Relaxed surfaces of FePO4 (Imma)

Miller indices refer to the conventional cell with roughly a = 10.6 Å, b = 13.1 Å, c = 6.4 Å. A slab's termination, or an adsorbate's site, needn't be the most stable one. Unless it was free, the lattice is the bulk crystal's, which may come from another functional.

A (110) slab (24 Fe, 96 O and 24 P atoms), relaxed in r2SCAN+U:
144
Lattice="6.3512 0 0 0 16.8968 0 0 0 30.6696" pbc="T T F"
Fe 3.213 14.943 7.603
O 6.17 1.147 7.699
O 3.099 9.718 7.758
O 3.649 1.279 7.871
O 0.607 9.809 7.875
O 3.214 13.144 8.05
O 4.796 15.94 8.111
Fe 1.72 1.413 8.171
O 6.156 4.92 8.249
O 1.752 7.548 8.153
O 5.057 7.814 8.2
Fe 5.034 9.698 8.206
O 1.79 16.124 8.168
O 1.686 3.258 8.312
P 4.92 0.603 8.362
P 1.852 9.064 8.377
O 5.085 11.566 8.488
P 0.647 4.068 9.14
P 3.979 12.398 9.149
P 4.902 7.6 9.743
P 1.642 16.086 9.746
O 5.032 0.584 9.936
O 1.473 0.733 10.022
O 6.214 3.065 10
Fe 1.725 6.948 10.008
O 1.921 9.083 9.969
O 3.077 11.543 10.009
O 1.493 4.943 10.146
O 3.679 6.809 10.122
O 4.726 9.157 10.115
O 4.665 13.452 10.102
O 0.433 15.285 10.129
Fe 4.865 15.452 10.276
O 6.167 7.089 10.37
O 2.918 15.57 10.351
Fe 0.004 1.627 11.24
Fe 3.205 9.989 11.209
O 0.343 12.924 11.944
O 3.51 4.473 11.962
Fe 1.57 4.705 12.145
O 1.728 6.696 12.235
Fe 4.749 13.069 12.154
O 1.376 2.604 12.311
O 5.982 4.798 12.341
O 4.558 11.047 12.322
O 2.813 13.249 12.316
O 4.871 15.134 12.259
O 0.195 0.047 12.422
O 4.961 2.448 12.414
O 1.806 10.893 12.404
O 3.411 8.503 12.479
P 4.747 4.008 12.669
P 1.584 12.44 12.65
P 2.599 7.483 13.255
P 5.779 15.942 13.266
P 1.582 2.546 13.877
P 4.766 10.981 13.889
O 1.786 4.092 14.136
O 3.379 6.479 14.09
O 4.975 12.538 14.131
O 0.217 14.938 14.071
O 2.816 1.747 14.212
O 4.543 3.935 14.239
O 6.002 10.191 14.221
O 1.378 12.387 14.22
O 1.693 8.297 14.257
O 4.871 16.753 14.253
Fe 4.754 1.904 14.394
Fe 1.594 10.333 14.385
O 0.344 2.049 14.578
O 3.529 10.505 14.598
Fe 3.165 4.957 15.332
Fe 0.016 13.379 15.336
O 6.003 7.831 16.07
O 2.837 16.287 16.09
Fe 1.587 8.003 16.284
Fe 4.777 16.432 16.274
O 4.66 1.583 16.415
O 1.803 5.949 16.449
O 3.53 8.145 16.448
O 1.488 10.039 16.411
O 4.989 14.401 16.429
O 4.557 5.798 16.537
O 1.394 14.244 16.533
O 0.365 16.588 16.457
O 2.964 3.398 16.598
O 6.153 11.857 16.579
P 4.765 7.355 16.779
P 1.599 15.79 16.791
P 3.752 2.394 17.403
P 0.581 10.852 17.413
P 1.597 5.896 18.018
P 4.784 14.328 18
O 2.985 1.392 18.246
O 6.121 9.833 18.19
O 4.974 7.289 18.346
O 1.375 7.442 18.265
O 3.55 13.538 18.328
O 4.571 15.887 18.255
O 4.66 3.202 18.409
O 0.368 5.086 18.353
O 1.453 11.64 18.434
O 1.804 15.731 18.358
Fe 4.783 5.267 18.515
Fe 1.61 13.631 18.524
O 2.838 5.412 18.725
O 6.022 13.862 18.706
Fe 3.176 16.709 19.429
Fe 6.327 8.347 19.46
O 0.263 2.765 20.316
O 3.365 11.246 20.299
Fe 4.667 2.884 20.393
O 2.748 3.051 20.54
O 5.853 11.527 20.547
O 1.687 13.392 20.523
O 1.707 0.706 20.647
O 4.866 4.884 20.566
O 4.806 9.178 20.553
O 4.5 0.855 20.733
O 0.104 6.792 20.66
O 1.26 9.253 20.7
Fe 1.456 11.387 20.661
O 3.317 15.27 20.668
P 1.538 2.25 20.922
P 4.63 10.735 20.926
P 5.553 5.938 21.52
P 2.533 14.268 21.529
O 4.448 6.769 22.181
P 4.611 0.837 22.307
P 1.329 9.271 22.291
O 3.375 13.416 22.42
O 1.493 15.078 22.356
Fe 1.46 0.027 22.498
O 1.39 2.213 22.5
Fe 4.498 8.637 22.462
O 4.475 10.522 22.468
O 1.429 10.787 22.515
O 4.736 2.396 22.558
O 6.318 5.191 22.618
O 5.882 0.161 22.798
O 2.574 8.526 22.794
O 0.082 8.617 22.91
O 3.362 0.292 22.97
Fe 6.319 3.392 23.068

A (110) slab (24 Fe, 96 O and 24 P atoms), relaxed in r2SCAN+U with the first 68 atoms held:
144
Lattice="6.3512 0 0 0 16.8968 0 0 0 29.9132" pbc="T T F"
Fe 4.763 3.05 11.397
Fe 1.588 11.498 11.397
O 4.975 1.003 11.544
O 4.656 5.09 11.515
O 1.8 9.451 11.544
O 1.48 13.539 11.515
O 0.352 3.21 11.585
O 3.528 11.658 11.585
O 1.376 0.866 11.655
O 2.966 6.906 11.696
O 4.551 9.314 11.655
O 6.142 15.354 11.696
P 1.588 2.416 11.911
P 4.763 10.864 11.911
P 3.749 5.898 12.512
P 0.574 14.347 12.512
P 4.763 0.933 13.113
P 1.588 9.381 13.113
O 2.966 4.891 13.328
O 6.142 13.339 13.328
O 3.528 0.139 13.439
O 4.551 2.483 13.37
O 0.352 8.587 13.439
O 1.376 10.931 13.37
O 1.8 2.345 13.481
O 4.656 6.706 13.509
O 4.975 10.794 13.481
O 1.48 15.155 13.509
Fe 1.588 0.298 13.627
Fe 4.763 8.747 13.627
O 5.999 0.449 13.822
O 2.824 8.898 13.822
Fe 3.176 3.348 14.578
Fe 0 11.797 14.578
O 0.352 6.248 15.335
O 3.528 14.696 15.335
Fe 4.763 6.398 15.53
Fe 1.588 14.847 15.53
O 4.871 8.439 15.647
O 1.695 16.887 15.647
O 4.551 4.351 15.676
O 2.824 6.558 15.718
O 1.376 12.8 15.676
O 5.999 15.006 15.718
O 3.385 1.806 15.828
O 1.8 4.214 15.787
O 0.21 10.254 15.828
O 4.975 12.663 15.787
P 1.588 5.764 16.044
P 4.763 14.212 16.044
P 2.602 0.798 16.645
P 5.777 9.247 16.645
P 4.763 4.281 17.245
P 1.588 12.73 17.245
O 4.975 5.831 17.502
O 0.21 8.239 17.461
O 1.8 14.279 17.502
O 3.385 16.688 17.461
O 1.695 1.606 17.642
O 5.999 3.487 17.571
O 1.376 5.694 17.613
O 4.871 10.055 17.642
O 2.824 11.936 17.571
O 4.551 14.142 17.613
Fe 1.588 3.647 17.759
Fe 4.763 12.095 17.759
O 3.528 3.798 17.954
O 0.352 12.246 17.954
O 3.373 8.118 7.001
O 0.198 16.566 7.001
O 5.861 8.237 7.177
O 2.686 16.686 7.177
O 0.01 3.238 7.365
O 4.718 5.967 7.43
O 1.397 6.19 7.408
Fe 1.437 8.103 7.381
O 3.185 11.687 7.365
O 1.542 14.416 7.43
O 4.573 14.638 7.408
Fe 4.612 16.552 7.381
O 4.651 1.597 7.528
O 1.476 10.046 7.528
P 4.61 7.487 7.639
P 1.435 15.935 7.639
P 5.61 2.394 8.417
P 2.434 10.843 8.417
P 1.52 6.012 8.943
P 4.696 14.46 8.943
O 4.502 7.502 9.239
O 1.326 15.95 9.239
O 0.137 1.506 9.266
Fe 4.687 5.389 9.29
O 1.676 7.575 9.316
O 3.312 9.955 9.266
Fe 1.511 13.837 9.29
O 4.852 16.024 9.316
O 4.835 3.342 9.383
O 2.742 5.237 9.37
O 1.66 11.791 9.383
O 5.918 13.685 9.37
O 0.263 5.46 9.567
O 3.439 13.908 9.567
Fe 3.171 8.399 10.43
Fe 6.347 16.848 10.43
O 2.826 2.897 11.215
O 6.001 11.346 11.215
Fe 0.014 6.691 18.674
Fe 3.189 15.139 18.674
O 6.116 1.173 19.521
O 2.94 9.621 19.521
Fe 1.704 1.278 19.631
Fe 4.88 9.726 19.631
O 3.624 1.477 19.74
O 0.448 9.926 19.74
O 1.466 3.28 19.798
O 1.483 7.583 19.846
O 4.641 11.729 19.798
O 4.658 16.032 19.846
O 6.258 5.225 19.953
O 5.059 7.701 19.995
O 3.083 13.673 19.953
O 1.883 16.149 19.995
P 4.832 0.671 20.122
P 1.657 9.119 20.122
P 0.782 4.299 20.78
P 3.958 12.747 20.78
O 1.894 5.074 21.493
O 5.069 13.522 21.493
P 4.984 7.707 21.575
P 1.809 16.156 21.575
O 4.98 0.638 21.701
Fe 1.793 6.943 21.728
O 1.805 9.086 21.701
Fe 4.968 15.392 21.728
O 1.701 0.825 21.795
O 6.316 3.555 21.836
O 4.877 9.273 21.796
O 3.14 12.003 21.836
O 3.716 7.066 22.11
O 0.541 15.514 22.11
O 6.231 7.144 22.225
O 3.055 15.592 22.225
Fe 0.076 1.756 22.31
Fe 3.252 10.204 22.31

A (011) slab (24 Fe, 96 O and 24 P atoms), relaxed in r2SCAN+U:
144
Lattice="10.6374 0 0 0 14.5837 0 0 0 26.4882" pbc="T T F"
O 2.418 5.883 6.928
O 8.22 5.883 6.928
O 1.643 13.675 7.418
O 8.994 13.675 7.418
O 5.319 9.731 7.896
Fe 0 0.044 8.01
O 0 1.96 8.089
P 2.682 6.099 8.34
P 7.956 6.099 8.34
O 3.797 7.121 8.772
O 6.84 7.121 8.772
P 2.272 13.448 8.801
P 8.365 13.448 8.801
O 0 4.369 9.165
O 2.949 4.792 9.158
O 7.689 4.792 9.158
O 1.493 6.884 9.158
O 9.144 6.884 9.158
P 5.319 10.287 9.238
O 3.588 14.227 9.178
O 7.05 14.227 9.178
P 0 2.876 9.322
O 2.323 12.02 9.259
O 8.314 12.02 9.259
O 5.319 11.83 9.369
O 1.246 14.344 9.631
O 9.391 14.344 9.631
Fe 2.851 8.204 9.953
Fe 7.787 8.204 9.953
O 1.297 2.509 10.142
O 9.341 2.509 10.142
O 4.031 9.847 10.108
O 6.606 9.847 10.108
Fe 0 6.159 10.186
O 4.017 2.385 10.346
O 6.62 2.385 10.346
O 1.312 9.641 10.347
O 9.325 9.641 10.347
Fe 2.55 1.011 10.373
Fe 8.087 1.011 10.373
Fe 5.319 13.386 10.357
Fe 2.677 3.964 10.773
Fe 7.96 3.964 10.773
Fe 2.677 11.049 10.965
Fe 7.96 11.049 10.965
P 5.319 2.012 11.14
P 0 9.253 11.13
O 5.319 0.5 11.286
O 0 7.762 11.346
O 1.489 5.438 11.499
O 9.148 5.438 11.499
O 3.854 12.678 11.597
O 6.783 12.678 11.597
O 2.931 7.524 11.733
O 7.706 7.524 11.733
O 2.515 0.202 12.027
O 8.122 0.202 12.027
O 3.841 5.184 11.955
O 6.796 5.184 11.955
O 1.529 12.426 12.056
O 9.108 12.426 12.056
P 2.634 6.154 12.305
P 8.003 6.154 12.305
O 5.319 2.757 12.446
O 0 10.055 12.419
O 2.3 3.01 12.535
O 8.338 3.01 12.535
P 2.733 13.345 12.483
P 7.904 13.345 12.483
O 2.972 10.176 12.701
O 7.666 10.176 12.701
Fe 5.319 4.574 13.201
Fe 0 11.767 13.284
O 2.347 6.165 13.784
O 8.29 6.165 13.784
O 3.019 13.33 13.95
O 7.618 13.33 13.95
P 2.585 2.996 14.002
P 8.052 2.996 14.002
O 0 13.583 14.038
O 5.319 6.285 14.066
P 2.685 10.187 14.18
P 7.953 10.187 14.18
O 3.789 3.915 14.429
O 6.848 3.915 14.429
O 2.803 1.555 14.458
O 7.834 1.555 14.458
O 1.478 11.156 14.53
O 9.16 11.156 14.53
O 2.388 8.817 14.752
O 8.25 8.817 14.752
O 1.464 3.663 14.888
O 9.173 3.663 14.888
O 3.829 10.903 14.986
O 6.808 10.903 14.986
O 5.319 8.579 15.139
O 0 1.257 15.199
P 0 14.329 15.345
P 5.319 7.088 15.356
Fe 2.642 5.292 15.519
Fe 7.996 5.292 15.519
Fe 2.642 12.377 15.712
Fe 7.996 12.377 15.712
Fe 2.768 0.747 16.112
Fe 7.869 0.747 16.112
Fe 0 2.955 16.128
O 4.006 6.7 16.137
O 6.631 6.7 16.137
O 1.301 13.956 16.139
O 9.336 13.956 16.139
Fe 5.319 10.181 16.299
O 4.022 13.832 16.343
O 6.615 13.832 16.343
O 1.288 6.494 16.377
O 9.35 6.494 16.377
Fe 2.468 8.137 16.532
Fe 8.17 8.137 16.532
O 4.073 1.997 16.853
O 6.565 1.997 16.853
O 0 4.511 17.116
O 2.995 4.322 17.226
O 7.642 4.322 17.226
P 0 6.054 17.247
P 5.319 13.465 17.163
O 1.731 2.114 17.307
O 8.906 2.114 17.307
O 3.825 9.457 17.327
O 6.812 9.457 17.327
O 2.371 11.55 17.327
O 8.267 11.55 17.327
O 5.319 11.972 17.32
P 3.047 2.894 17.684
P 7.591 2.894 17.684
O 1.521 9.221 17.711
O 9.117 9.221 17.711
P 2.637 10.242 18.145
P 8.001 10.242 18.145
O 5.319 14.381 18.396
Fe 5.319 1.714 18.475
O 0 6.61 18.588
O 3.676 2.667 19.067
O 6.961 2.667 19.067
O 2.9 10.457 19.557
O 7.738 10.457 19.557

A (100) slab (12 Fe, 48 O and 12 P atoms), relaxed in r2SCAN+U with the first 30 atoms held:
72
Lattice="6.3512 0 0 0 13.1281 0 0 0 24.5766" pbc="T T F"
Fe 0 0 10.904
O 0.21 1.985 10.904
P 5.777 3.282 10.904
O 0.21 4.579 10.904
Fe 0 6.564 10.904
O 6.142 8.55 10.904
P 0.574 9.846 10.904
O 6.142 11.143 10.904
O 4.871 3.282 12.188
O 1.48 9.846 12.188
O 4.975 0.088 12.389
O 4.975 6.476 12.389
O 1.376 6.652 12.389
O 1.376 13.04 12.389
O 2.824 1.776 13.317
O 2.824 4.788 13.317
O 3.528 8.34 13.317
O 3.528 11.352 13.317
P 1.588 0.954 13.564
Fe 4.763 1.771 13.564
Fe 4.763 4.793 13.564
P 1.588 5.61 13.564
P 4.763 7.518 13.564
Fe 1.588 8.335 13.564
Fe 1.588 11.357 13.564
P 4.763 12.174 13.564
O 0.352 1.776 13.81
O 0.352 4.788 13.81
O 5.999 8.34 13.81
O 5.999 11.352 13.81
O 4.666 0.094 7.12
O 4.666 6.47 7.12
O 1.686 6.658 7.12
O 1.686 13.034 7.12
O 0.301 1.851 8.046
O 0.301 4.713 8.046
O 6.05 8.415 8.046
O 6.05 11.277 8.046
P 1.557 1.012 8.176
P 1.557 5.552 8.176
P 4.794 7.576 8.176
P 4.794 12.116 8.176
O 2.814 1.855 8.322
O 2.814 4.709 8.322
O 3.537 8.419 8.322
O 3.537 11.273 8.322
Fe 4.735 1.591 8.381
Fe 4.735 4.973 8.381
Fe 1.616 8.155 8.381
Fe 1.616 11.537 8.381
O 1.426 0.038 9.481
O 1.426 6.526 9.481
O 4.925 6.602 9.481
O 4.925 13.09 9.481
O 4.853 3.282 9.618
O 1.499 9.846 9.618
O 4.569 0.071 14.761
O 4.569 6.493 14.761
O 1.782 6.635 14.761
O 1.782 13.057 14.761
O 4.573 3.282 14.856
O 1.779 9.846 14.856
Fe 3.176 0 16.111
Fe 3.176 6.564 16.111
O 3.193 1.922 16.414
P 4.032 3.282 16.38
O 3.194 4.642 16.415
O 3.157 8.486 16.415
P 2.319 9.846 16.38
O 3.158 11.206 16.414
O 5.113 3.281 17.37
O 1.238 9.847 17.37

A (010) slab (12 Fe, 48 O and 12 P atoms), relaxed in r2SCAN+U with the first 26 atoms held:
72
Lattice="6.3512 0 0 0 10.6374 0 0 0 27.2681" pbc="T T F"
P 0.574 0 12.337
O 1.48 1.283 12.337
O 1.695 4.035 12.337
P 2.602 5.319 12.337
O 1.695 6.602 12.337
O 1.48 9.354 12.337
O 6.142 0 13.634
O 3.385 5.319 13.634
O 3.528 2.413 13.843
Fe 1.588 2.659 13.849
O 5.999 2.906 13.843
O 5.999 7.732 13.843
Fe 1.588 7.978 13.849
O 3.528 8.225 13.843
P 4.763 2.659 14.665
P 4.763 7.978 14.665
O 1.376 1.484 15.531
O 1.8 3.834 15.531
O 1.8 6.803 15.531
O 1.376 9.153 15.531
Fe 0 0 15.62
Fe 3.176 5.319 15.62
O 4.975 1.484 15.708
O 4.551 3.834 15.708
O 4.551 6.803 15.708
O 4.975 9.153 15.708
O 2.797 2.707 7.097
O 0.269 3.085 7.13
O 0.269 7.552 7.13
O 2.797 7.931 7.097
Fe 4.665 3.498 7.235
O 4.083 5.319 7.154
Fe 4.665 7.139 7.235
P 1.531 2.781 7.943
P 1.531 7.857 7.943
O 1.324 1.505 8.85
O 1.324 9.132 8.85
O 4.965 1.42 8.941
O 4.965 9.218 8.941
O 1.771 3.874 9.079
Fe 3.246 5.319 9.119
O 1.771 6.764 9.079
Fe 6.272 0 9.154
O 4.579 3.832 9.168
O 4.579 6.805 9.168
P 4.759 2.525 10.012
P 4.759 8.113 10.012
O 3.487 2.29 10.803
Fe 1.584 2.657 10.784
Fe 1.584 7.98 10.784
O 3.487 8.348 10.803
O 6.007 2.731 10.852
O 6.007 7.906 10.852
O 6.141 0 11.037
O 3.396 5.319 11.055
P 1.582 2.656 16.579
P 1.582 7.981 16.579
O 2.812 2.43 17.417
O 0.348 2.923 17.396
O 0.348 7.714 17.396
O 2.812 8.207 17.417
O 0.24 0 17.523
Fe 4.766 2.527 17.479
Fe 4.766 8.11 17.479
O 2.976 5.319 17.614
P 4.143 5.319 18.535
P 5.78 0 18.825
O 4.908 1.256 18.867
O 4.728 4.029 18.934
O 4.728 6.609 18.934
O 4.908 9.381 18.867
O 0.3 0 20.091
